Relaxed structures: P2/c InTaO4(010) on Fd-3m C(100)

1 cell of InTaO4(010) on 4 of C(100), with [100] along [011]; the film is strained by +4.3% and −2.7% in the plane and −1.1% along its normal. The learned potential PET-MAD placed the film on the substrate, for up to three pairs of terminations. DFT then relaxed up to 6 Å on each side of the interface, with the rest of the substrate held and the rest of the film rigid, and the same atoms of each slab alone.

The strained slab of P2/c InTaO4(010) alone (8 In, 32 O and 8 Ta atoms), relaxed in r2SCAN+rVV10:
48
Lattice="5.0329 0 0 0 5.0329 0 0 0 34.56" pbc="T T F"
O 3.044 1.551 6.527
O 0.627 4.674 6.528
In 4.353 3.112 7.069
Ta 1.836 0.596 7.606
O 0.753 2.143 8.167
O 2.921 4.084 8.166
O 2.902 1.539 9.281
O 0.775 4.689 9.282
Ta 1.838 3.113 9.78
In 4.354 0.598 10.505
O 0.536 2.344 10.913
O 3.14 3.884 10.912
O 3.142 1.365 12.232
O 0.536 4.864 12.232
In 4.354 3.115 12.613
Ta 1.839 0.598 13.381
O 0.773 2.189 13.852
O 2.901 4.037 13.852
O 2.899 1.52 14.992
O 0.774 4.706 14.991
Ta 1.839 3.115 15.462
In 4.355 0.598 16.23
O 0.535 2.348 16.611
O 3.142 3.883 16.611
O 3.142 1.365 17.95
O 0.536 4.864 17.95
In 4.354 3.115 18.331
Ta 1.839 0.598 19.098
O 0.773 2.189 19.57
O 2.901 4.037 19.57
O 2.899 1.52 20.71
O 0.774 4.706 20.709
Ta 1.839 3.115 21.18
In 4.355 0.598 21.948
O 0.535 2.348 22.329
O 3.142 3.883 22.329
O 3.141 1.37 23.645
O 0.538 4.862 23.645
In 4.356 3.116 24.053
Ta 1.841 0.597 24.776
O 0.778 2.175 25.269
O 2.902 4.054 25.268
O 2.92 1.567 26.395
O 0.759 4.662 26.397
Ta 1.838 3.114 26.945
In 4.355 0.597 27.477
O 0.63 2.154 28.022
O 3.049 4.071 28.022
